Relaxed structures from a DFT study of an N dangling bond (backed by two Si and one Ga) near the interface of Si3N4 on the polar faces of GaN

They can include metastable forms and reference structures, such as a clean host or a free molecule. Learned potentials proposed many of the starting structures, and made any amorphous part.

A periodic cell (Ga75H20N146Si50, charge +1), relaxed in HSE06:
291
Lattice="11.4786 0 0 -0.4415 11.4701 0 -0.2932 -0.2245 23.9293" pbc="T T T"
H 7.242 10.294 0.021
N 10.163 1.231 0.443
N 0.031 6.63 0.538
N 9.184 4.405 0.682
N 6.993 1.965 0.809
N 3.841 2.715 0.833
N 0.763 3.567 0.832
N 6.131 4.981 0.758
N 2.167 8.859 0.834
N 10.539 9.636 0.787
N 4.303 11.091 0.77
N 1.686 0.438 0.887
N 3.054 5.777 0.909
N 8.304 7.357 0.927
N 5.265 8.079 0.897
N 7.417 10.401 1.008
Ga 8.737 2.5 1.257
Ga 9.229 10.971 1.321
Ga 0.39 1.691 1.369
Ga 5.696 3.174 1.414
Ga 10.949 4.876 1.418
Ga 4.765 6.265 1.422
Ga 1.77 7.039 1.376
Ga 10.131 7.841 1.354
Ga 0.837 10.173 1.397
Ga 6.534 0.271 1.452
Ga 3.39 0.905 1.461
Ga 2.578 4.07 1.473
Ga 7.847 5.562 1.459
Ga 3.919 9.34 1.495
Ga 7.001 8.615 1.566
N 0.353 1.742 3.339
N 8.796 2.505 3.27
N 10.966 4.832 3.337
N 10.105 7.845 3.313
N 9.218 10.937 3.297
N 6.532 0.195 3.402
N 3.475 0.947 3.406
N 5.653 3.26 3.37
N 2.569 4.001 3.41
N 7.873 5.548 3.378
N 4.813 6.315 3.387
N 1.69 7.089 3.355
N 3.909 9.364 3.412
N 0.814 10.123 3.364
N 7.001 8.611 3.467
Ga 1.681 0.451 3.993
Ga 10.087 1.235 3.996
Ga 7.012 1.994 3.962
Ga 3.903 2.733 4.035
Ga 0.799 3.51 4.004
Ga 9.209 4.267 3.985
Ga 6.103 5.028 4.026
Ga 3.023 5.806 3.989
Ga -0.056 6.6 4.022
Ga 8.35 7.333 4.022
Ga 2.123 8.863 4.028
Ga 10.526 9.646 3.981
Ga 7.455 10.426 4.012
Ga 5.229 8.084 4.063
Ga 4.346 11.155 4.061
N 7.005 1.984 5.932
N 9.213 4.272 5.935
N 10.525 9.645 5.936
N 1.685 0.454 5.962
N 10.09 1.221 5.955
N 3.9 2.74 5.982
N 0.807 3.509 5.956
N 6.112 5.03 5.966
N 3.02 5.802 5.952
N -0.068 6.581 5.966
N 8.341 7.341 5.961
N 5.224 8.092 5.995
N 2.127 8.872 5.973
N 7.452 10.411 5.96
N 4.341 11.156 6.001
Ga 6.56 0.205 6.604
Ga 3.444 0.96 6.624
Ga 0.375 1.728 6.626
Ga 8.761 2.489 6.59
Ga 5.673 3.239 6.597
Ga 2.574 4.02 6.604
Ga 10.976 4.787 6.594
Ga 7.883 5.551 6.567
Ga 4.782 6.297 6.605
Ga 1.709 7.082 6.598
Ga 10.1 7.877 6.607
Ga 7.003 8.624 6.582
Ga 3.892 9.368 6.617
Ga 0.803 10.147 6.624
Ga 9.213 10.909 6.615
N 8.757 2.491 8.541
N 10.989 4.788 8.546
N 7.876 5.561 8.505
N 1.715 7.081 8.543
N 6.994 8.624 8.525
N 6.546 0.189 8.562
N 3.443 0.96 8.579
N 0.384 1.725 8.595
N 5.665 3.231 8.55
N 2.575 4.013 8.566
N 4.784 6.283 8.555
N 10.106 7.904 8.556
N 3.889 9.352 8.556
N 0.808 10.141 8.593
N 9.21 10.907 8.569
Ga 9.201 4.293 9.129
Ga -0.061 6.599 9.141
Ga 8.331 7.352 9.122
Ga 5.234 8.08 9.141
Ga 10.082 1.218 9.208
Ga 6.994 1.969 9.191
Ga 3.895 2.741 9.213
Ga 0.826 3.508 9.237
Ga 6.128 5.012 9.157
Ga 3.011 5.794 9.201
Ga 2.128 8.857 9.219
Ga 7.446 10.396 9.204
Ga 4.321 11.137 9.18
Ga 1.7 0.436 9.275
Ga 10.533 9.684 9.302
N 8.34 7.371 11.039
N 10.065 1.238 11.139
N 9.195 4.335 11.052
N 6.14 4.976 11.118
N -0.063 6.631 11.063
N 5.242 8.035 11.084
N 4.278 11.086 11.116
N 6.991 1.952 11.161
N 3.895 2.744 11.182
N 0.828 3.528 11.243
N 3.006 5.79 11.166
N 2.141 8.825 11.183
N 7.428 10.389 11.161
N 1.707 0.417 11.251
N 10.536 9.745 11.328
Ga 6.483 0.146 11.734
Ga 8.777 2.552 11.706
Ga 10.951 4.864 11.65
Ga 7.877 5.618 11.711
Ga 4.804 6.244 11.699
Ga 10.085 7.903 11.727
Ga 7 8.59 11.696
Ga 3.928 9.278 11.736
Ga 0.343 1.701 11.841
Ga 5.672 3.203 11.758
Ga 1.668 7.049 11.808
Ga 3.475 0.938 11.865
Ga 2.605 4.03 11.889
Ga 0.903 10.097 11.986
Ga 9.106 11.021 11.986
H 3.641 1.092 13.445
H 0.247 1.54 13.396
N 6.057 -0.014 13.565
N 8.929 2.966 13.551
N 10.782 5.196 13.586
N 8.07 5.778 13.636
N 5.009 6.079 13.614
N 9.995 7.794 13.626
N 6.977 8.27 13.593
N 4.057 8.656 13.744
N 8.937 0.076 13.794
N 2.988 4.25 13.85
N 1.414 7.093 13.751
N 5.585 3.112 13.904
H -0.042 4.521 14.002
N 1.551 9.773 13.967
H 6.569 3.346 14.088
Si 9.138 4.569 14.088
H 4.27 9.597 14.111
Si 8.4 7.419 14.153
Si 5.497 7.608 14.197
Si -0.229 6.818 14.268
Si 4.618 4.621 14.388
H 0.464 2.673 14.459
Si 2.392 8.322 14.486
Si 5.673 1.314 14.602
Si 8.86 1.637 14.624
Si 7.007 11.164 14.561
N 0.542 3.419 15.155
N 7.278 1.354 15.301
Si 2.128 3.962 15.319
Si 0.885 10.567 15.259
N 1.521 0.786 15.499
N 10.686 10.606 15.702
N 9.202 4.345 15.757
N 4.662 0.501 15.907
N 10.096 1.832 15.873
N 3.305 2.787 15.891
N 5.706 7.632 15.906
N 8.474 7.855 15.859
N 6.586 10.169 15.895
N -0.386 6.789 16.018
N 4.721 4.822 16.11
Si -0.148 0.764 16.243
Si 3.029 1.155 16.237
Si 10.589 3.449 16.169
N 2.822 8.029 16.178
H 9.076 5.145 16.359
N 1.95 5.283 16.429
Si 7.047 8.596 16.428
Si 9.812 7.595 16.902
Si 4.398 7.931 16.902
N 1.323 10.038 16.905
Si 5.3 10.873 16.897
Si 4.562 3.35 17.013
H 6.425 2.046 17.056
Si 3.451 5.41 17.222
Si 0.47 5.756 17.17
Si -0.333 10.196 17.314
N 4.26 9.585 17.503
N 11.068 4.206 17.609
Si 2.532 9.165 17.608
N 5.696 2.342 17.715
H 6.821 6.051 17.839
N 2.569 1.374 17.891
N -0.12 0.324 18
N 10.333 8.909 17.951
H 1.79 0.767 18.146
N 9.412 6.438 18.094
N 4.085 6.704 18.108
N 7.089 8.771 18.145
N 6.855 0.118 18.167
N 3.505 4.002 18.201
H 8.76 2.137 18.643
N 0.607 6.744 18.599
Si 7.939 5.993 18.794
Si 2.678 2.727 18.947
Si 7.38 10.36 18.872
Si 10.065 3.888 19.049
N 9.656 2.206 19.114
Si 5.915 1.266 19.156
N 8.365 4.428 19.338
N 2.126 8.841 19.332
Si 10.374 0.685 19.415
Si 10.57 6.517 19.387
N 8.989 10.673 19.49
Si 10.118 9.297 19.641
Si 6.515 8.127 19.714
Si 4.293 6.282 19.835
N 4.992 -0.076 19.946
Si 1.612 7.263 19.94
N 1.319 3.031 19.971
N 3.847 2.277 20.087
N 10.941 4.973 20.076
N 5.433 4.897 20.168
N 7.505 6.858 20.245
N 2.577 5.858 20.264
N 9.901 7.777 20.329
N 4.908 7.928 20.271
N 6.652 9.754 20.312
N 6.412 2.476 20.358
Si 7.124 4.043 20.437
N 2.149 0.327 20.477
Si 1.133 4.66 20.615
N -0.013 9.89 20.584
Si 1.728 10.067 20.561
Si 3.783 0.72 20.789
Si 4.91 3.356 20.753
Si 4.795 9.739 20.799
N 10.998 0.935 21.133
Si 1.137 1.595 21.051
H -0.371 10.701 21.102
N 0.706 7.356 21.548
Si 8.694 7.37 21.473
H 0.164 8.218 21.5
N 3.147 9.898 21.656
Si 7.271 10.091 21.914
N 8.377 0.277 22.15
N 7.366 4.3 22.172
N 0.783 4.825 22.323
N 8.2 8.738 22.324
N 4.516 3.628 22.405
N 9.55 6.02 22.358
N 5.537 10.149 22.395
H 7.576 0.817 22.493
N 4.077 0.938 22.463
Si 9.812 1.254 22.506
N 1.677 2.292 22.538
N 10.126 3.03 22.522
H 5.486 6.109 22.555
Si -0.164 6.231 22.646
Si 8.972 4.392 22.84
Si 5.789 4.715 22.938
Si 3.431 2.401 23.044
Si 0.379 3.347 23.041
Si 4.061 10.83 22.951
H 1.927 8.632 23.743
H 10.173 9.393 23.698
H 7.959 7.293 23.848
H 5.016 7.908 23.809

A periodic cell (Ga150H41N292Si100, net moment 1 μB), relaxed in HSE06:
583
Lattice="11.0371 11.4701 0 -11.9201 11.4701 0 -0.2932 -0.2245 23.9293" pbc="T T T"
H -4.233 10.3 0.024
H 7.249 10.298 0.023
N -1.759 12.701 0.444
N 9.721 12.701 0.445
N 0.03 6.629 0.538
N -0.411 18.1 0.538
N -2.295 4.405 0.683
N -2.736 15.876 0.683
N 0.763 3.567 0.833
N 2.167 8.858 0.838
N -0.94 9.636 0.791
N -7.174 11.088 0.777
N 4.304 11.088 0.775
N -4.925 13.435 0.818
N 6.553 13.435 0.817
N -8.08 14.184 0.837
N 3.398 14.184 0.835
N 0.321 15.037 0.833
N -5.788 16.451 0.761
N 5.69 16.45 0.76
N 1.725 20.328 0.839
N -1.381 21.106 0.792
N 3.057 5.777 0.885
N -3.173 7.357 0.929
N -6.213 8.079 0.901
N 5.266 8.079 0.901
N -10.233 11.903 0.862
N 1.245 11.903 0.86
N 2.615 17.247 0.884
N -3.614 18.828 0.929
N -4.06 10.402 1.012
N 7.419 10.402 1.011
Ga -2.247 10.972 1.32
Ga 9.232 10.972 1.321
Ga -3.18 13.97 1.253
Ga 8.299 13.97 1.253
Ga 0.404 1.682 1.361
Ga -0.527 4.875 1.413
Ga 4.754 6.262 1.418
Ga 1.781 7.03 1.367
Ga -1.343 7.84 1.351
Ga 0.841 10.183 1.395
Ga 6.088 11.74 1.449
Ga -0.038 13.152 1.36
Ga -6.228 14.644 1.41
Ga 5.25 14.643 1.408
Ga -0.968 16.345 1.414
Ga 4.312 17.731 1.417
Ga 1.339 18.5 1.367
Ga -1.785 19.31 1.352
Ga 0.4 21.653 1.397
Ga 2.583 4.083 1.466
Ga -3.633 5.561 1.456
Ga -7.561 9.338 1.496
Ga 3.917 9.338 1.494
Ga -5.39 11.74 1.451
Ga -8.543 12.372 1.455
Ga 2.935 12.372 1.453
Ga 2.141 15.553 1.465
Ga -4.074 17.032 1.457
Ga -4.478 8.614 1.563
Ga 7 8.615 1.564
N 0.355 1.743 3.339
N -0.511 4.833 3.336
N -1.372 7.846 3.314
N -2.258 10.938 3.3
N 9.22 10.939 3.301
N -0.087 13.213 3.338
N -3.122 13.976 3.271
N 8.357 13.976 3.271
N -0.952 16.304 3.336
N -1.813 19.317 3.314
N 2.57 4 3.409
N -3.603 5.549 3.377
N 4.817 6.317 3.388
N 1.691 7.09 3.353
N -7.568 9.365 3.415
N 3.91 9.364 3.413
N 0.815 10.123 3.367
N -5.386 11.665 3.404
N 6.092 11.665 3.402
N -8.443 12.418 3.407
N 3.035 12.418 3.405
N -6.266 14.732 3.371
N 5.212 14.732 3.369
N 2.128 15.471 3.408
N -4.044 17.02 3.378
N 4.375 17.787 3.387
N 1.25 18.561 3.354
N 0.373 21.593 3.369
N -4.475 8.613 3.467
N 7.004 8.613 3.467
Ga 0.803 3.51 3.999
Ga -2.267 4.268 3.981
Ga 3.025 5.806 3.98
Ga -0.052 6.601 4.017
Ga -3.126 7.334 4.018
Ga 2.122 8.861 4.023
Ga -0.948 9.646 3.978
Ga -4.022 10.427 4.01
Ga 7.456 10.428 4.009
Ga -10.237 11.923 3.987
Ga 1.241 11.922 3.985
Ga -1.828 12.708 3.993
Ga 9.651 12.708 3.993
Ga -4.907 13.466 3.957
Ga 6.571 13.466 3.955
Ga -8.018 14.204 4.03
Ga 3.46 14.204 4.028
Ga 0.361 14.98 3.998
Ga -2.708 15.739 3.981
Ga -5.816 16.5 4.021
Ga 5.662 16.5 4.021
Ga 2.583 17.276 3.979
Ga -0.493 18.071 4.017
Ga -3.568 18.804 4.018
Ga 1.681 20.332 4.025
Ga -1.39 21.117 3.979
Ga -6.248 8.083 4.06
Ga 5.23 8.084 4.059
Ga -7.133 11.157 4.059
Ga 4.345 11.158 4.057
N -2.262 4.274 5.933
N 3.023 5.804 5.947
N -0.95 9.646 5.938
N -4.911 13.456 5.931
N 6.567 13.457 5.929
N -2.704 15.745 5.933
N 2.582 17.275 5.946
N -1.391 21.117 5.939
N -1.384 1.223 5.957
N 0.81 3.51 5.955
N -5.362 5.032 5.962
N -0.065 6.581 5.964
N -3.134 7.343 5.959
N -6.25 8.095 5.994
N 5.228 8.095 5.993
N -9.346 8.874 5.973
N 2.131 8.874 5.971
N -4.022 10.413 5.961
N 7.455 10.414 5.961
N -7.133 11.158 6.003
N 4.344 11.158 6
N -10.23 11.927 5.962
N 1.247 11.927 5.959
N -1.826 12.693 5.956
N -8.016 14.212 5.98
N 3.462 14.212 5.978
N 0.368 14.981 5.953
N -5.803 16.502 5.963
N -0.507 18.052 5.964
N -3.576 18.814 5.959
Ga 0.382 1.731 6.623
Ga -2.715 2.492 6.585
Ga 2.578 4.023 6.599
Ga -0.498 4.788 6.591
Ga -3.593 5.551 6.565
Ga 4.785 6.299 6.6
Ga 1.713 7.084 6.594
Ga -1.374 7.876 6.602
Ga -4.473 8.623 6.579
Ga 7.005 8.624 6.578
Ga -7.582 9.37 6.615
Ga 3.896 9.37 6.613
Ga -10.668 10.151 6.62
Ga 0.81 10.151 6.619
Ga -2.261 10.911 6.611
Ga 9.217 10.911 6.611
Ga -5.357 11.678 6.601
Ga 6.119 11.679 6.598
Ga -8.472 12.434 6.624
Ga 3.005 12.435 6.621
Ga -0.061 13.201 6.622
Ga -3.156 13.963 6.585
Ga -6.245 14.713 6.592
Ga 5.233 14.713 6.591
Ga 2.136 15.493 6.598
Ga -0.94 16.259 6.591
Ga -4.035 17.023 6.565
Ga 4.343 17.768 6.599
Ga 1.272 18.554 6.594
Ga -1.816 19.347 6.602
N -2.719 2.496 8.538
N -0.485 4.789 8.543
N -3.597 5.564 8.502
N -6.689 6.287 8.547
N 4.789 6.288 8.547
N 1.718 7.087 8.536
N -4.479 8.626 8.523
N 6.997 8.627 8.522
N -3.159 13.968 8.538
N -6.251 14.707 8.544
N 5.227 14.706 8.543
N -0.927 16.262 8.543
N -4.039 17.036 8.502
N 1.277 18.558 8.536
N 0.391 1.727 8.597
N 2.58 4.018 8.558
N -1.368 7.903 8.552
N -7.584 9.356 8.555
N 3.893 9.356 8.552
N -10.66 10.148 8.592
N 0.817 10.147 8.59
N -2.261 10.908 8.572
N 9.215 10.909 8.572
N -5.367 11.663 8.564
N 6.107 11.664 8.56
N -8.469 12.434 8.581
N 3.005 12.435 8.576
N -0.052 13.198 8.595
N 2.137 15.489 8.556
N -1.81 19.374 8.552
Ga -2.272 4.299 9.129
Ga -0.053 6.599 9.14
Ga -3.142 7.352 9.123
Ga -6.241 8.08 9.142
Ga 5.235 8.081 9.141
Ga -2.713 15.771 9.128
Ga -0.494 18.071 9.139
Ga -3.585 18.825 9.122
Ga -1.391 1.227 9.194
Ga 0.836 3.514 9.24
Ga -5.349 5.015 9.157
Ga 3.015 5.799 9.2
Ga -9.343 8.858 9.221
Ga 2.134 8.858 9.221
Ga -4.029 10.395 9.191
Ga 7.444 10.398 9.189
Ga -7.154 11.139 9.18
Ga 4.32 11.14 9.176
Ga -1.832 12.698 9.196
Ga -4.924 13.45 9.186
Ga 6.552 13.449 9.187
Ga -8.02 14.22 9.216
Ga 3.457 14.22 9.214
Ga 0.393 14.985 9.238
Ga -5.791 16.487 9.158
Ga 2.573 17.27 9.199
Ga -0.931 9.678 9.285
Ga -10.21 11.911 9.282
Ga 1.266 11.911 9.28
Ga -1.373 21.149 9.284
N -3.132 7.372 11.038
N -3.575 18.849 11.037
N -1.412 1.241 11.134
N -2.277 4.336 11.053
N -5.335 4.98 11.109
N 3.008 5.801 11.146
N -0.058 6.63 11.059
N -6.228 8.041 11.08
N 5.247 8.044 11.079
N -7.186 11.086 11.12
N 4.281 11.089 11.112
N -1.855 12.713 11.135
N -2.72 15.811 11.052
N -5.776 16.453 11.11
N 2.566 17.273 11.145
N -0.5 18.106 11.059
N 0.833 3.527 11.236
N -9.33 8.831 11.18
N 2.146 8.83 11.178
N -4.037 10.388 11.162
N 7.431 10.394 11.159
N -4.924 13.431 11.154
N 6.553 13.43 11.155
N -8.019 14.225 11.173
N 3.455 14.225 11.169
N 0.389 15.001 11.234
N -0.92 9.736 11.317
N -10.195 11.895 11.264
N 1.275 11.895 11.26
N -1.364 21.212 11.317
Ga -2.703 2.561 11.698
Ga -0.515 4.864 11.653
Ga -3.604 5.618 11.716
Ga -6.678 6.245 11.707
Ga 4.8 6.249 11.708
Ga -1.386 7.891 11.735
Ga -4.475 8.582 11.708
Ga 6.998 8.586 11.705
Ga -7.544 9.274 11.748
Ga 3.931 9.278 11.747
Ga -5.427 11.625 11.71
Ga 6.035 11.626 11.717
Ga -3.144 14.034 11.698
Ga -0.958 16.338 11.652
Ga -4.046 17.094 11.715
Ga -1.829 19.367 11.733
Ga 0.357 1.711 11.845
Ga 1.675 7.05 11.817
Ga -0.087 13.184 11.843
Ga -6.249 14.686 11.773
Ga 5.225 14.684 11.774
Ga 1.234 18.52 11.817
Ga 2.608 4.052 11.923
Ga -2.333 10.995 11.88
Ga 9.129 11 11.863
Ga -8.421 12.429 11.858
Ga 3.048 12.43 11.858
Ga 2.164 15.522 11.921
Ga -10.547 10.103 12.007
Ga 0.93 10.101 12.008
H 0.216 1.517 13.388
H -8.14 12.573 13.444
H 3.301 12.58 13.442
H -0.233 12.999 13.387
N -2.532 2.944 13.55
N -2.998 14.443 13.549
N -0.679 5.188 13.587
N -3.393 5.764 13.632
N -6.463 6.087 13.604
N 5.017 6.093 13.605
N -1.485 7.8 13.63
N -4.496 8.266 13.597
N 6.978 8.281 13.597
N -5.773 11.502 13.557
N 5.664 11.478 13.551
N -1.126 16.673 13.585
N -3.839 17.254 13.631
N -1.927 19.29 13.631
N 1.397 7.124 13.74
N -7.42 8.668 13.744
N 4.053 8.673 13.742
N 0.954 18.599 13.739
N 2.955 4.271 13.802
N -2.968 11.55 13.844
N 2.506 15.745 13.799
N 8.582 11.465 13.94
N -6.333 14.6 13.878
N 5.132 14.594 13.872
H -0.014 4.525 14.008
N -9.91 9.811 13.961
N 1.558 9.809 13.956
H -0.463 16.008 14.01
Si -2.322 4.565 14.078
H -7.218 9.597 14.139
H 4.259 9.606 14.126
H 6.101 14.847 14.092
H -5.363 14.862 14.088
Si -2.768 16.057 14.079
Si -3.078 7.405 14.152
Si -5.983 7.595 14.195
Si 5.491 7.604 14.195
Si -3.523 18.892 14.15
Si -0.221 6.826 14.265
Si -0.665 18.307 14.264
Si -7.365 16.113 14.363
Si 4.108 16.106 14.36
H 0.46 2.649 14.465
Si 2.376 8.335 14.48
H 9.32 10.97 14.488
H 0.01 14.127 14.461
Si 1.939 19.802 14.482
Si 6.958 11.177 14.623
Si -6.298 12.824 14.601
Si 5.162 12.802 14.584
Si -4.505 11.181 14.661
Si -3.09 13.212 14.713
Si 8.398 13.182 14.715
N 0.561 3.391 15.16
Si 0.873 10.589 15.244
N 0.111 14.873 15.151
Si 2.182 3.905 15.273
Si -10.578 10.592 15.256
N 6.818 12.841 15.287
N -4.655 12.85 15.329
Si 1.732 15.38 15.269
N -10.391 12.268 15.51
N 1.065 12.267 15.501
N -2.268 4.318 15.744
N -0.827 10.639 15.668
N -2.712 15.802 15.744
N -1.242 22.114 15.679
N -8.544 14.205 15.846
N 2.916 14.205 15.844
N -1.372 1.832 15.907
N -5.788 7.64 15.906
N 5.688 7.646 15.906
N -3.014 7.836 15.86
N -4.886 10.162 15.938
N 6.583 10.172 15.927
N -7.251 11.93 15.9
N 4.211 11.934 15.9
N -1.824 13.315 15.897
N -3.456 19.328 15.858
N -0.391 6.775 16.014
N -0.835 18.255 16.013
N -7.217 16.297 16.094
N 4.254 16.292 16.09
Si -0.859 3.455 16.172
N -8.674 8.038 16.171
N 2.8 8.037 16.169
Si -1.304 14.934 16.169
Si -0.094 0.801 16.282
Si -0.566 12.258 16.259
Si -8.892 12.644 16.279
Si 2.565 12.642 16.273
H -2.43 5.104 16.357
N 1.95 5.247 16.405
Si -4.44 8.57 16.443
Si 7.031 8.586 16.438
H -2.873 16.584 16.363
N 1.504 16.723 16.402
Si -1.673 7.572 16.898
Si -7.103 7.921 16.901
Si 4.371 7.927 16.901
N -10.189 10.022 16.896
N 1.274 10.019 16.885
Si -6.205 10.86 16.927
Si 5.265 10.865 16.916
Si -2.118 19.051 16.898
Si -7.385 14.806 16.987
Si 4.082 14.8 16.981
H -5.503 13.516 17.072
H 5.963 13.513 17.065
Si 3.444 5.389 17.207
Si 0.492 5.744 17.155
Si 2.998 16.856 17.205
Si 0.048 17.22 17.153
Si -0.38 10.193 17.287
Si -0.803 21.665 17.299
N -7.234 9.571 17.523
N 4.237 9.577 17.519
N -0.408 4.207 17.614
Si -8.968 9.157 17.599
Si 2.501 9.162 17.59
N -0.853 15.682 17.612
N -6.235 13.816 17.722
N 5.236 13.816 17.717
H -4.667 6.046 17.846
H -5.111 17.519 17.844
N -1.181 8.905 17.935
N -9.324 12.82 17.924
N 2.136 12.819 17.92
N -1.618 20.381 17.936
N -0.14 0.311 18.003
N -0.601 11.78 17.991
N -2.077 6.422 18.092
N 4.061 6.696 18.101
N -2.521 17.9 18.09
N 3.619 18.162 18.101
N 3.5 3.998 18.205
N -4.396 8.759 18.156
N 7.08 8.766 18.152
N -5.077 11.582 18.179
N 6.398 11.586 18.173
N 3.05 15.465 18.202
H -9.873 12.08 18.334
H 1.574 12.085 18.323
N 0.603 6.741 18.586
N 0.16 18.216 18.586
H -3.183 13.613 18.681
H 8.296 13.61 18.687
Si -3.547 5.986 18.8
Si -3.991 17.46 18.798
Si -4.111 10.352 18.88
Si 7.364 10.359 18.876
Si -9.241 14.192 18.941
Si 2.229 14.189 18.937
Si -1.858 15.358 19.05
N -1.825 2.205 19.119
Si -1.415 3.886 19.05
N -2.27 13.677 19.12
Si -6.021 12.743 19.156
Si 5.453 12.743 19.151
N -3.122 4.421 19.341
N -9.368 8.841 19.333
N 2.107 8.843 19.328
N -3.564 15.896 19.34
Si -1.111 0.681 19.419
Si -0.909 6.508 19.377
Si -1.557 12.15 19.414
Si -1.353 17.981 19.375
N -2.503 10.667 19.498
N 8.977 10.671 19.494
Si -1.37 9.292 19.634
Si -1.813 20.765 19.636
Si -4.976 8.116 19.72
Si 6.502 8.122 19.717
Si 4.276 6.274 19.822
Si 3.834 17.741 19.822
Si 1.603 7.262 19.933
Si 1.161 18.731 19.935
N 1.309 3.026 19.969
N -6.94 11.395 19.956
N 4.536 11.395 19.953
N 0.862 14.496 19.969
N -0.545 4.972 20.076
N -8.093 13.752 20.116
N 3.38 13.752 20.112
N -0.988 16.445 20.075
N -6.493 16.369 20.177
N 4.984 16.367 20.175
N -4.423 18.328 20.248
N 2.565 5.858 20.268
N -3.98 6.852 20.251
N -1.583 7.769 20.317
N -6.584 7.918 20.27
N 4.895 7.922 20.268
N -4.839 9.745 20.318
N 6.64 9.751 20.315
N 2.121 17.326 20.268
N -2.025 19.242 20.317
Si -4.368 4.04 20.437
N -5.518 13.947 20.364
N 5.956 13.945 20.362
Si -4.808 15.514 20.438
N -9.778 11.785 20.503
N 1.697 11.786 20.503
Si 1.129 4.654 20.611
N -0.027 9.886 20.583
Si -9.759 10.059 20.573
Si 1.718 10.059 20.57
Si 0.685 16.124 20.611
N -0.467 21.357 20.583
Si -6.694 9.733 20.802
Si 4.782 9.736 20.799
Si -8.145 12.193 20.802
Si 3.33 12.193 20.799
Si -7.021 14.829 20.757
Si 4.454 14.827 20.754
N -0.485 0.931 21.137
Si 1.134 1.597 21.053
H -0.385 10.698 21.099
N -0.931 12.401 21.135
Si 0.689 13.066 21.052
H -0.824 22.17 21.099
Si -2.786 7.366 21.469
N 0.695 7.357 21.546
H 0.15 8.216 21.496
Si -3.229 18.839 21.468
N 0.253 18.828 21.546
H -0.292 19.687 21.496
N -8.337 9.884 21.667
N 3.14 9.884 21.665
Si -4.215 10.085 21.915
Si 7.262 10.088 21.914
N -4.115 4.295 22.174
N -3.549 11.742 22.154
N 7.931 11.744 22.153
N -4.556 15.77 22.175
N 0.775 4.825 22.321
N -3.279 8.735 22.323
N 8.198 8.738 22.321
N 0.331 16.295 22.32
N -1.933 6.02 22.36
N -5.947 10.141 22.401
N 5.531 10.143 22.398
N -7.402 15.097 22.414
N 4.075 15.096 22.411
N -2.376 17.493 22.36
Si -1.669 1.252 22.506
N 1.677 2.297 22.538
N -1.356 3.027 22.525
H -4.351 12.284 22.491
H 7.128 12.288 22.485
N -7.845 12.403 22.476
N 3.631 12.403 22.473
Si -2.112 12.722 22.503
N 1.233 13.767 22.537
N -1.799 14.498 22.524
H -5.988 6.111 22.561
H 5.486 6.112 22.563
Si -0.167 6.23 22.641
Si -0.61 17.7 22.641
Si -2.509 4.391 22.837
Si -2.95 15.862 22.837
Si -6.134 16.186 22.94
Si 5.344 16.184 22.938
Si 0.38 3.348 23.041
Si -7.424 10.823 22.956
Si 4.053 10.824 22.954
Si -8.492 13.87 23.046
Si 2.985 13.87 23.044
Si -0.063 14.818 23.041
H 1.929 8.635 23.747
H -1.302 9.396 23.702
H 1.488 20.106 23.749
H -1.742 20.867 23.702
H -3.516 7.293 23.849
H -6.467 7.909 23.813
H 5.015 7.908 23.812
H -3.957 18.763 23.85
